Relaxed structures: amorphous H40Si37B18C5 at 1.777 g/cm³

A learned potential made each cell by melting and quenching, and DFT then relaxed it at 0 K.

A cell of the glass, at a fixed density (B25C7H55Si51), relaxed in r2SCAN+rVV10:
138
Lattice="11.9846 0 0 0 11.9846 0 0 0 11.9846" pbc="T T T"
Si 6.934 3.393 0.021
H 2.516 10.091 0.052
H 2.061 1.538 0.174
H 0.008 7.375 0.502
H 4.71 7.733 0.54
Si 7.128 5.717 0.58
Si 8.872 2.438 0.922
Si 9.006 0.128 1.018
Si 0.157 9.97 1.03
H 0.165 4.67 1.086
Si 2.6 7.698 1.132
H 4.878 10.251 1.119
B 1.63 1.953 1.245
H 0.5 2.356 1.244
Si 5.217 2.413 1.33
Si 9.281 6.495 1.31
B 0.647 8.045 1.282
Si 3.075 3.275 1.47
H 1.336 10.945 1.479
Si 8.728 8.783 1.58
H 7.423 11.544 1.551
Si 3.307 5.586 2.021
B 5.002 10.861 2.135
B 5.162 0.648 2.2
H 3.303 8.483 2.164
Si 10.224 10.517 2.224
Si 1.944 0.352 2.348
Si 5.608 5.784 2.294
B 6.525 11.687 2.466
Si 6.374 3.712 2.936
B 3.753 11.849 2.855
H 0.78 4.843 3.039
Si 8.782 3.41 3.057
Si 0.278 7.326 3.084
Si 10.121 5.39 3.286
H 0.949 0.018 3.392
B 5.998 10.304 3.433
H 2.892 5.685 3.452
Si 7.316 8.875 3.458
H 1.349 9.762 3.533
B 4.243 10.332 3.622
H 10.851 1.072 3.719
H 11.584 2.697 3.736
H 10.929 8.035 3.72
H 3.662 9.307 3.696
B 0.145 5.499 3.821
H 1.995 8.161 3.906
Si 6.618 6.797 4.055
C 1.216 8.907 4.191
C 11.358 1.815 4.335
H 1.893 3.071 4.345
Si 6.976 11.886 4.428
Si 10.578 10.261 4.562
B 3.669 11.605 4.629
H 0.298 1.399 4.729
B 11.646 8.546 4.708
Si 8.645 6.062 4.944
Si 5.854 2.986 5.018
B 5.248 10.777 4.977
Si 8.154 2.292 5.127
H 10.732 2.102 5.18
H 1.604 9.154 5.19
H 11.276 11.418 5.157
C 1.84 3.637 5.284
H 2.746 4.256 5.337
H 1.916 6.556 5.336
Si 8.396 10.078 5.309
H 2.672 11.378 5.255
Si 4.952 0.881 5.416
B 0.514 4.535 5.38
B 0.742 6.278 5.4
H 11.458 4.055 5.747
C 11.743 7.455 5.87
H 5.404 10.188 6.006
H 1.896 2.903 6.095
Si 5.815 6.889 6.185
H 10.766 7.049 6.151
H 4.64 7.776 6.297
H 0.687 5.38 6.362
Si 8.062 7.884 6.356
Si 8.192 4.312 6.462
Si 5.884 4.56 6.755
H 0.181 7.92 6.77
Si 8.133 1.003 7.187
H 2.385 8.544 7.216
H 0.957 10.972 7.17
H 2.372 0.877 7.481
H 11.488 9.994 7.49
H 11.388 11.776 7.523
Si 5.681 1.163 7.581
Si 8.307 10.664 7.707
C 0.034 10.914 7.749
H 0.836 1.682 7.918
H 4.462 6.248 8.017
H 5.117 9.235 8.081
C 1.86 1.482 8.234
Si 9.48 7.885 8.263
B 2.754 8.258 8.312
H 10.609 2.153 8.404
H 2.39 2.426 8.359
Si 5.078 3.241 8.544
H 1.643 5.874 8.579
Si 8.901 4.141 8.676
B 3.951 7.017 8.749
H 0.278 10.918 8.813
B 4.363 8.73 8.853
Si 6.428 11.376 8.851
H 11.543 3.832 9.036
B 10.555 3.14 9.102
B 2.319 6.707 9.09
H 1.853 0.942 9.183
H 2.62 10.71 9.262
Si 8.058 1.04 9.5
B 2.975 9.609 9.536
Si 8.599 6.244 9.621
Si 7.048 3.132 9.735
H 1.568 4.492 9.804
Si 11.086 8.082 9.947
Si 9.42 9.815 9.937
Si 1.49 8.212 10.016
B 4.883 7.591 10.129
B 3.466 6.567 10.406
H 1.441 2.869 10.489
B 4.41 9.284 10.517
C 1.442 3.932 10.724
Si 6.762 7.119 10.735
Si 9.767 0.11 10.79
Si 5.854 10.585 10.939
H 3.492 5.528 10.981
Si 10.413 2.563 11.085
Si 10.364 6.179 11.206
H 2.323 4.133 11.345
B 2.873 9.225 11.308
Si 7.685 9.199 11.455
B 4.002 7.937 11.573
H 0.051 10.444 11.606
Si 11.847 4.313 11.659
H 5.604 11.851 11.676

A cell of the glass, at a fixed density (B25C7H55Si51), relaxed in r2SCAN+rVV10:
138
Lattice="11.9846 0 0 0 11.9846 0 0 0 11.9846" pbc="T T T"
H 9.287 0.448 0.296
H 6.72 2.11 0.42
Si 7.818 6.548 0.402
B 8.254 8.631 0.351
H 6.537 0.097 0.599
Si 1.479 7.516 0.551
Si 11.527 10.756 0.685
C 7.178 3.011 0.826
Si 3.82 7.287 0.918
H 3.143 2.711 1.015
H 0.23 3.691 1.043
H 5.356 4.183 1.007
H 0.608 0.973 1.052
Si 11.245 7.023 1.06
Si 3.985 9.684 1.098
Si 1.595 9.74 1.342
H 8.043 2.71 1.429
C 6.165 3.798 1.634
Si 7.789 10.189 1.586
B 1.031 1.548 2.008
B 2.427 2.61 1.962
B 0.79 3.255 1.998
H 6.627 4.653 2.142
Si 7.955 7.812 2.341
H 3.312 0.299 2.399
H 5.7 3.178 2.405
H 2.589 5.062 2.387
Si 9.996 10.38 2.499
Si 5.719 10.258 2.679
B 2.531 1.1 2.825
B 2.089 4.071 2.834
Si 10.207 7.997 2.937
Si 4.38 6.726 3.115
H 10.748 2.071 3.201
B 11.911 2.265 3.355
H 11.697 4.989 3.422
H 0.438 11.588 3.391
B 0.945 0.676 3.479
B 0.464 4.061 3.499
H 4.77 5.346 3.467
H 5.545 1.32 3.715
Si 6.1 8.189 3.737
Si 1.723 9.547 3.697
B 2.988 2.682 3.781
H 4.151 2.836 3.959
Si 6.286 0.095 4.106
H 8.88 1.966 4.059
H 1.402 6.593 4.239
H 6.475 3.963 4.355
Si 2.593 7.459 4.397
B 2.289 1.066 4.529
B 1.905 4.008 4.553
Si 9.909 10.906 4.733
Si 8.468 0.77 4.832
B 0.67 1.507 4.943
B 0.394 3.176 4.986
H 8.544 6.378 4.955
H 2.914 0.214 5.159
H 2.367 4.912 5.177
Si 9.738 7.266 5.151
Si 3.28 10.191 5.267
B 1.998 2.524 5.417
C 6.176 4.035 5.4
H 0.31 5.566 5.376
Si 0.095 10.052 5.392
H 5.091 4.108 5.467
H 11.835 1.04 5.816
H 11.568 3.523 5.792
H 6.629 4.922 5.848
H 6.509 3.143 5.934
Si 6.6 8.915 5.898
Si 5.376 10.92 5.874
Si 8.888 9.282 6.045
H 8.222 1.194 6.236
Si 11.448 6.27 6.335
H 8.802 4.36 6.402
H 2.459 2.55 6.522
Si 2.929 8.287 6.609
Si 0.586 8.218 6.811
Si 0.381 11.81 6.864
H 9.21 2.96 7.368
C 8.994 4.034 7.43
H 4.5 5.594 7.444
H 2.509 5.991 7.458
H 7.297 1.38 7.877
H 6.861 3.726 7.89
Si 6.138 7.866 7.925
Si 4.534 11.645 7.905
Si 10.585 4.94 8.047
B 3.589 6.187 7.968
Si 2.261 0.107 8.075
H 0.597 3.322 8.11
C 7.73 4.24 8.303
B 4.104 7.896 8.308
Si 9.266 10.095 8.263
H 4.796 2.226 8.418
H 9.983 1.196 8.545
H 2.898 3.809 8.628
Si 10.77 11.92 8.629
Si 7.372 6.025 8.849
B 5.318 1.247 8.919
C 6.918 1.184 8.887
B 11.916 3.828 9.07
H 3.592 5.582 9.136
Si 0.481 8.427 9.057
H 7.323 0.212 9.186
Si 3.97 9.708 9.196
H 7.91 3.779 9.286
Si 7.309 9.405 9.341
H 7.376 1.927 9.543
Si 1.8 3.319 9.476
H 11.316 2.924 9.607
Si 9.577 6.36 9.554
B 3.499 6.797 9.629
Si 1.657 10.303 9.557
Si 10.253 8.523 9.665
Si 2.1 1.155 10.198
B 0.816 4.866 10.334
Si 1.543 6.775 10.262
Si 0.207 11.805 10.626
H 9.185 11.783 10.645
Si 4.436 0.809 10.696
H 1.89 4.32 10.848
Si 6.134 6.484 10.788
H 8.394 1.323 11.073
B 4.223 6.331 11.155
B 7.085 8.221 11.157
Si 4.985 10.501 11.177
H 0.124 4.658 11.287
C 8.613 0.314 11.419
H 3.973 5.167 11.41
B 7.021 9.851 11.428
Si 9.865 5.635 11.773
H 4.687 1.577 11.949
Si 10.257 8.901 11.928
B 7.35 11.5 11.911
H 7.559 3.587 11.959
H 9.841 4.163 11.963

A cell of the glass, at a fixed density (B25C7H57Si52), relaxed in r2SCAN+rVV10:
141
Lattice="12.0496 0 0 0 12.0496 0 0 0 12.0496" pbc="T T T"
Si 4.994 1.734 0.141
Si 0.297 5.379 0.27
Si 8.832 10.438 0.426
Si 7.028 7.396 0.495
Si 0.351 9.504 0.496
H 1.28 6.779 0.65
Si 3.446 7.181 0.68
Si 6.653 9.722 0.732
Si 10.229 8.5 0.793
Si 2.724 9.523 0.971
Si 9.701 2.621 1.16
Si 9.056 6.436 1.17
Si 11.632 11.659 1.309
Si 2.676 4.366 1.403
B 1.888 6.232 1.603
Si 1.476 0.789 1.889
Si 5.356 6.721 1.909
Si 11.29 4.122 2.044
Si 5.025 4.366 1.952
H 6.169 10.169 2.062
Si 6.017 1.902 2.274
Si 9.496 11.61 2.426
Si 3.203 11.399 2.461
H 1.464 6.687 2.619
Si 1.33 2.965 2.696
Si 8.435 1.733 2.896
Si 9.527 5.259 3.2
H 4.488 9.9 3.299
H 0.962 9.148 3.539
H 9.369 10.608 3.529
B 5.302 7.477 3.736
H 7.346 9.084 3.803
Si 4.559 0.853 3.85
H 11.598 7.443 3.868
H 2.692 7.537 3.899
B 4.757 9.096 4.148
H 9.359 8.25 4.211
H 11.685 10.114 4.247
Si 4.834 4.019 4.316
Si 2.966 2.592 4.378
Si 10.27 7.102 4.421
B 6.441 8.629 4.433
C 0.659 9.764 4.387
H 0.197 5.281 4.544
B 3.695 7.747 4.488
H 1.329 10.62 4.485
Si 8.613 3.507 4.63
H 7.456 0.43 4.728
H 11.506 1.652 4.752
H 1.886 5.736 4.836
H 7.344 6.19 4.773
H 4.122 5.374 4.905
B 4.761 6.469 5.05
B 6.449 6.949 5.008
H 0.683 0.426 5.202
C 0.984 5.335 5.293
H 0.736 9.166 5.295
C 11.834 0.953 5.524
Si 6.29 0.88 5.566
B 5.548 9.576 5.623
H 11.04 0.23 5.723
H 1.147 4.337 5.688
B 3.869 9.052 5.665
H 2.484 2.341 5.751
Si 6.495 3.266 5.763
H 5.829 10.723 5.795
H 10.375 6.786 5.864
H 2.982 9.805 5.922
H 10.918 4.077 6.085
H 0.675 5.992 6.107
B 3.856 7.378 6.231
B 6.62 8.291 6.182
B 9.825 3.613 6.255
H 8.565 9.38 6.274
H 12.04 1.518 6.434
B 5.556 6.902 6.55
H 9.855 2.469 6.655
H 3.153 4.489 6.811
H 3.503 11.83 6.798
H 2.958 6.92 6.859
B 5.001 8.53 6.941
C 8.007 8.65 6.874
H 8.659 7.775 6.971
H 10.86 8.643 7.174
H 0.595 10.783 7.251
H 5.82 6.088 7.386
H 2.169 0.701 7.545
H 3.806 1.402 7.513
H 1.954 3.368 7.524
C 3.235 0.474 7.597
C 2.674 4.16 7.731
Si 6.808 0.159 7.768
Si 8.922 4.383 7.934
H 7.893 9.098 7.867
H 9.339 1.3 8.108
H 6.189 10.931 8.148
H 2.158 5.013 8.169
H 1.847 8.666 8.175
B 0.064 10.383 8.242
Si 6.666 3.578 8.253
B 11.255 8.802 8.289
H 4.313 10.039 8.34
H 3.426 3.779 8.419
C 4.648 8.998 8.409
H 3.459 0.013 8.561
H 3.739 8.457 8.697
B 8.443 0.832 8.751
B 0.924 8.979 8.857
B 6.854 1.699 9.045
H 0.493 6.481 9.004
H 10.16 8.99 9.11
Si 8.84 6.426 9.243
B 0.026 7.542 9.306
B 10.374 7.692 9.298
H 2.907 6.765 9.438
Si 11.266 11.777 9.392
H 6.875 8.766 9.541
H 2.563 2.134 9.551
B 5.621 8.865 9.646
Si 10.208 3.504 9.733
Si 5.534 5.097 9.892
Si 11.97 1.895 10.037
Si 6.788 7.066 10.194
Si 1.101 10.524 10.176
B 8.024 1.506 10.322
B 1.844 2.337 10.492
H 5.24 8.058 10.52
Si 3.426 5.954 10.565
B 0.903 8.477 10.604
Si 9.209 11.836 10.558
Si 6.23 0.597 10.654
H 1.99 8.082 10.895
Si 5.497 10.445 10.877
Si 2.014 4.186 11.227
Si 9.438 5.199 11.179
Si 11.328 7.276 11.18
Si 3.175 10.956 11.214
Si 8.224 3.173 11.517
Si 10.723 1.067 11.837
Si 5.972 3.799 11.821
Si 2.726 1.111 11.922

A cell of the glass, at a fixed density (B25C7H55Si51), relaxed in r2SCAN+rVV10:
138
Lattice="11.9846 0 0 0 11.9846 0 0 0 11.9846" pbc="T T T"
H 2.99 6.434 0.154
H 8.724 6.216 0.332
Si 6.744 0.787 0.449
Si 9.103 1.05 0.424
Si 6.326 10.448 0.596
Si 11.833 10.35 0.792
H 10.547 4.517 0.896
Si 2.044 7.279 0.935
Si 8.873 7.427 1.195
Si 1.407 0.105 1.409
H 2.009 3.889 1.446
H 6.418 1.427 1.746
H 0.693 1.357 1.771
H 6.1 5.594 1.771
Si 3.272 9.076 1.768
H 4.203 2.525 1.982
Si 11.271 4.06 2.12
H 7.495 4.57 2.131
H 4.402 0.767 2.229
B 1.184 3.962 2.305
C 6.778 5.273 2.567
Si 0.89 6.106 2.555
Si 10.803 7.24 2.588
C 4.216 1.721 2.721
Si 9.49 1.043 2.766
H 4.196 6.401 2.876
Si 11.034 9.562 2.872
Si 6.836 10.096 2.852
Si 2.501 10.857 3.025
H 3.256 1.692 3.237
Si 7.699 6.796 3.191
Si 8.981 10.793 3.226
H 6.209 4.759 3.343
Si 4.384 7.808 3.323
H 5.012 1.9 3.444
H 1.446 3.575 3.405
H 7.464 2.732 3.499
B 8.529 2.395 3.936
H 3.483 3.643 3.97
Si 9.917 3.898 4.019
Si 11.375 0.715 4.183
Si 6.396 8.36 4.29
Si 0.569 10.695 4.309
Si 9.68 6.208 4.395
Si 1.441 6.715 4.759
H 4.97 6.114 4.894
Si 2.953 8.466 5.012
H 8.414 1.925 5.088
B 3.584 3.77 5.135
H 6.355 3.843 5.189
Si 2.965 10.829 5.308
Si 11.347 2.701 5.426
Si 9.785 11.227 5.351
H 5.681 11.213 5.511
H 0.749 3.738 5.585
B 4.434 5.349 5.629
H 5.006 1.404 5.678
B 2.671 5.385 5.739
H 2.218 1.442 5.837
B 5.354 3.904 5.825
Si 11.316 7.103 5.82
B 4.535 2.409 6.103
B 1.944 3.881 6.082
B 2.791 2.42 6.213
B 6.576 8.947 6.216
Si 10.784 9.322 6.411
B 6.125 10.629 6.46
H 8.211 5.461 6.655
Si 0.934 10.446 6.712
Si 8.278 9.693 6.843
Si 8.731 0.629 6.921
B 3.704 5.935 7.1
Si 3.808 7.977 7.109
H 9.761 4.751 7.191
B 5.173 5.004 7.198
B 2.28 4.996 7.398
B 5.364 9.264 7.434
Si 10.726 1.87 7.535
B 5.242 3.295 7.475
C 8.728 4.958 7.474
B 3.763 2.488 7.641
H 6.092 5.603 7.637
B 7.155 11.615 7.596
B 2.266 3.295 7.698
H 8.206 4.028 7.702
B 6.824 8.352 7.858
H 1.3 5.483 8.018
Si 0.302 6.925 8.01
Si 1.848 8.687 8.042
H 6.169 2.882 8.102
H 6.905 7.191 8.091
B 5.606 10.983 8.121
B 3.806 4.293 8.245
Si 0.188 0.111 8.257
H 3.587 1.472 8.345
H 1.415 2.885 8.421
H 8.718 5.608 8.351
B 8.536 10.948 8.384
H 10.534 2.877 8.61
Si 10.306 8.729 8.722
B 6.03 9.489 9.048
Si 4.297 0.2 9.056
B 6.975 11.011 9.227
Si 10.365 10.981 9.295
H 3.86 4.477 9.418
Si 8.073 9.169 9.372
Si 2.059 11.795 9.693
H 7.002 4.485 9.907
H 1.267 4.656 9.935
H 7.862 2.936 10.048
H 5.424 9.052 9.97
Si 11.43 7.171 10.095
H 0.382 2.301 10.17
Si 2.302 9.547 10.159
H 6.959 11.671 10.217
H 4.857 6.764 10.307
C 7.724 3.922 10.497
H 8.682 4.445 10.514
H 11.161 3.465 10.721
H 10.473 6.18 10.658
H 4.851 2.918 10.786
H 6.563 6.604 10.794
C 0.174 3.067 10.922
C 1.219 4.163 10.906
Si 4.947 1.45 11.016
H 2.22 3.783 11.13
C 5.53 6.555 11.141
H 7.358 3.81 11.52
H 5.323 5.557 11.53
Si 0.714 8.536 11.526
H 9.595 2.203 11.614
Si 9.934 11.019 11.602
H 0.99 4.927 11.656
Si 3 0.375 11.756
Si 8.276 9.31 11.801
Si 4.014 10.17 11.827
H 0.141 2.565 11.893
H 5.372 7.295 11.931

A cell of the glass, at a fixed density (B25C7H55Si51), relaxed in r2SCAN+rVV10:
138
Lattice="11.9846 0 0 0 11.9846 0 0 0 11.9846" pbc="T T T"
Si 0.34 1.639 0.147
H 8.567 3.789 0.078
Si 5.485 4.358 0.248
B 8.168 9.94 0.543
H 4.834 9.981 0.638
B 9.594 0.731 0.755
Si 2.565 1.564 0.791
H 2.89 9.281 0.836
Si 10.183 10.714 0.957
Si 4.011 6.005 1.053
H 11.708 7.928 1.055
B 8.239 11.627 1.144
B 3.828 9.902 1.285
Si 0.017 5.124 1.355
B 11.144 6.94 1.422
Si 9.221 6.856 1.517
H 1.219 10.844 1.812
Si 7.559 8.463 1.905
Si 10.807 1.783 1.995
Si 3.223 11.634 1.984
Si 6.53 3.818 2.276
Si 2.201 5.069 2.325
Si 8.581 4.875 2.458
Si 5.336 7.295 2.563
H 10.827 6.989 2.664
Si 10.613 3.887 2.839
Si 2.47 2.689 3.023
Si 11.294 10.433 3.015
B 1.267 11.204 2.987
Si 7.562 11.867 2.956
H 11.409 8.972 3.243
Si 4.208 9.251 3.164
Si 0.612 1.111 3.393
H 1.173 7.157 3.436
Si 4.374 1.16 3.543
Si 6.675 1.918 3.55
Si 5.659 5.296 3.918
B 1.808 6.237 3.899
Si 6.003 10.436 4.086
Si 8.024 9.271 4.164
Si 2.217 9.963 4.32
Si 9.426 11.193 4.299
H 2.814 6.607 4.484
Si 7.863 5.441 4.604
H 1.348 8.872 4.833
Si 10.962 3.889 5.206
Si 2.347 3.351 5.332
Si 0.898 5.242 5.368
Si 11.381 1.562 5.495
Si 8.341 7.455 5.536
Si 4.881 11.937 5.502
Si 8.012 1.847 5.669
B 9.619 0.568 5.777
Si 4.378 4.478 5.762
Si 8.694 4.053 6.219
Si 2.79 11.298 6.167
Si 1.555 1.368 6.405
H 3.918 7.641 6.82
H 9.579 0.16 6.914
H 1.923 6.836 6.918
H 0.599 9.532 6.857
H 6.287 9.593 6.944
H 11.031 10.412 6.937
Si 6.216 1.11 6.957
C 1.031 6.208 6.977
H 7.922 10.252 7.046
H 0.193 6.909 7.064
Si 4.412 6.298 7.235
B 9.505 7.555 7.228
Si 6.767 6.348 7.336
H 10.347 8.381 7.322
B 7.818 8.048 7.432
H 2.783 10.503 7.418
Si 5.062 3.014 7.519
C 7.237 9.518 7.487
C 11.951 10.174 7.47
Si 9.889 5.665 7.606
H 0.483 11.1 7.718
H 1.061 5.607 7.888
H 1.891 1.909 8.038
B 8.046 5.008 8.13
H 6.461 0.316 8.177
H 11.706 9.666 8.399
H 10.966 5.143 8.464
B 8.447 6.847 8.528
H 7.055 9.83 8.516
H 3.9 0.284 8.734
Si 3.129 2.794 8.873
H 10.191 2.96 8.854
H 9.564 9.825 8.865
H 10.778 0.321 9.008
H 5.023 8.652 9.016
Si 3.568 5.316 9.214
H 7.759 0.246 9.339
H 1.229 7.844 9.264
H 4.599 10.772 9.305
H 7.588 2.838 9.414
H 2.113 10.508 9.376
B 7.825 4.031 9.545
Si 5.483 3.996 9.606
C 3.976 11.613 9.61
H 8.539 7.068 9.691
H 11.57 7.985 9.942
B 9.486 10.366 9.914
H 3.577 8.258 9.995
C 4.666 8.348 10.001
B 10.243 11.919 10.001
H 0.473 6.462 10.095
C 0.573 7.549 10.084
C 2.606 11.168 10.094
H 1.93 0.036 10.243
Si 9.763 3.052 10.287
H 5.126 7.397 10.278
H 7.284 9.232 10.264
B 8.367 11.835 10.273
H 4.529 0.175 10.38
Si 1.945 4.272 10.437
H 6.663 6.103 10.565
H 4.952 9.091 10.745
H 11.964 10.076 10.748
B 6.81 4.929 10.769
B 8.019 10 10.788
B 10.908 10.578 10.948
B 9.524 1.178 11.017
H 0.984 7.885 11.036
H 2.675 10.628 11.041
B 8.518 4.52 11.093
H 9.125 5.559 11.196
Si 3.724 2.971 11.285
Si 11.795 3.789 11.365
H 9.84 8.286 11.378
B 9.547 9.434 11.398
B 10.919 0.265 11.578
H 6.106 11.305 11.749
B 7.292 11.262 11.722
B 8.051 0.843 11.862
H 3.408 6.8 11.932
H 7.284 1.757 11.975

A cell of the glass, at a fixed density (B25C7H57Si53), relaxed in r2SCAN+rVV10:
142
Lattice="12.1095 0 0 0 12.1095 0 0 0 12.1095" pbc="T T T"
C 9.441 5.849 0.111
Si 4.536 8.024 0.098
H 9.08 10.387 0.079
H 8.008 3.117 0.211
B 9.41 0.917 0.393
Si 1.277 5.137 0.403
Si 2.227 8.698 0.408
Si 4.935 10.42 0.405
B 8.092 2.057 0.749
H 6.569 10.497 0.711
B 8.783 11.376 0.66
Si 3.488 4.399 0.853
H 5.56 1.525 0.976
Si 0.401 2.996 0.964
H 3.534 1.031 1.135
Si 12.021 10.448 1.07
B 6.657 1.127 1.213
B 7.144 11.558 1.169
H 7.437 8.637 1.489
Si 4.761 6.205 1.705
Si 1.167 7.083 1.673
B 9.774 0.054 1.887
Si 9.31 5.313 1.916
B 9.342 1.757 1.961
Si 2.011 10.36 2.063
H 10.948 11.761 2.112
Si 10.558 3.282 2.297
Si 2.309 2.918 2.386
B 8.378 11.231 2.397
B 7.646 1.887 2.467
Si 4.104 11.188 2.511
Si 6.962 5.77 2.619
Si 11.673 8.594 2.58
B 7.045 0.245 2.731
Si 7.677 7.981 2.8
H 8.529 10.206 2.974
H 7.233 2.809 3.109
Si 2.903 6.577 3.148
B 8.706 0.666 3.196
Si 9.838 7.262 3.156
H 6.225 -0.001 3.573
Si 3.079 0.909 3.578
Si 2.062 4.571 4.015
Si 1.089 9.621 4.099
H 9.018 0.757 4.341
Si 11.486 3.363 4.448
Si 4.681 9.799 4.399
H 9.914 7 4.619
H 0.189 6.179 4.717
Si 6.819 8.872 4.728
Si 6.269 5.175 4.784
Si 2.917 8.267 4.753
H 10.633 11.539 4.839
Si 4.149 4.196 4.978
Si 1.467 11.857 5.006
B 0.462 5.082 5.146
Si 4.403 1.925 5.173
H 10.12 9.906 5.307
H 7.645 9.956 5.321
C 10.288 10.922 5.666
Si 0.43 1.738 5.784
B 11.093 4.559 5.941
H 9.354 11.334 6.048
Si 6.405 1.377 6.073
H 10.18 5.303 6.091
Si 6.309 7.116 6.247
Si 7.198 3.567 6.268
H 11.033 10.909 6.465
H 8.63 3.699 6.626
Si 4.749 10.715 6.557
H 9.488 7.629 6.805
B 0.444 4.72 6.854
Si 2.942 7.135 6.945
H 11.231 7.386 6.932
H 11.713 1.432 6.991
Si 2.613 11.48 7.043
H 11.42 4.015 7.089
Si 3.712 4.87 7.131
Si 3.432 1.514 7.289
H 1.516 7.403 7.341
H 10.528 8.967 7.283
B 6.206 11.936 7.27
Si 1.93 3.34 7.45
C 10.376 7.894 7.39
Si 4.802 8.57 7.465
H 0.466 5.518 7.74
H 7.132 11.348 7.719
H 7.671 8.707 7.86
H 9.929 0.647 7.961
Si 5.923 4.581 8
H 8.204 5.938 7.992
H 8.78 10.515 7.956
B 7.056 6.256 8.11
B 6.796 7.974 8.202
H 8.302 0.862 8.609
Si 5.267 0.947 8.749
C 9.262 0.366 8.782
H 11.987 9.904 8.819
C 10.212 7.526 8.852
C 9.118 10.968 8.889
H 10.716 2.79 8.992
H 9.339 3.924 8.969
H 10.07 6.451 8.99
H 10.073 10.505 9.131
H 11.84 0.259 9.302
H 9.352 8.032 9.299
B 5.651 8.581 9.339
Si 2.215 11.224 9.347
H 11.092 7.823 9.423
Si 3.076 6.975 9.513
C 10.156 3.525 9.574
H 9.675 0.776 9.703
Si 5.899 3.012 9.714
H 0.055 6.061 9.743
B 6.57 7.128 9.694
H 5.896 9.687 9.73
H 8.404 10.686 9.669
Si 1.848 3.27 9.788
B 0.415 10.183 9.848
H 10.813 4.344 9.868
Si 2.099 8.982 10.114
Si 1.333 5.501 10.229
H 5.591 6.303 10.237
B 0.395 11.96 10.216
B 4.87 7.397 10.301
H 7.153 3.025 10.499
H 9.75 3.039 10.462
H 7.419 7.154 10.531
Si 4.228 11.755 10.545
H 7.38 0.427 10.908
Si 3.95 3.302 10.939
H 10.543 10.517 11.099
Si 1.01 1.542 11.211
B 0.408 9.075 11.196
H 11.901 8.063 11.323
B 11.71 10.668 11.256
H 8.888 5.179 11.556
H 10.266 1.152 11.71
Si 3.234 1.285 11.812
H 10.491 5.85 11.906
B 7.747 0.525 12.037
H 9.051 6.864 12.088
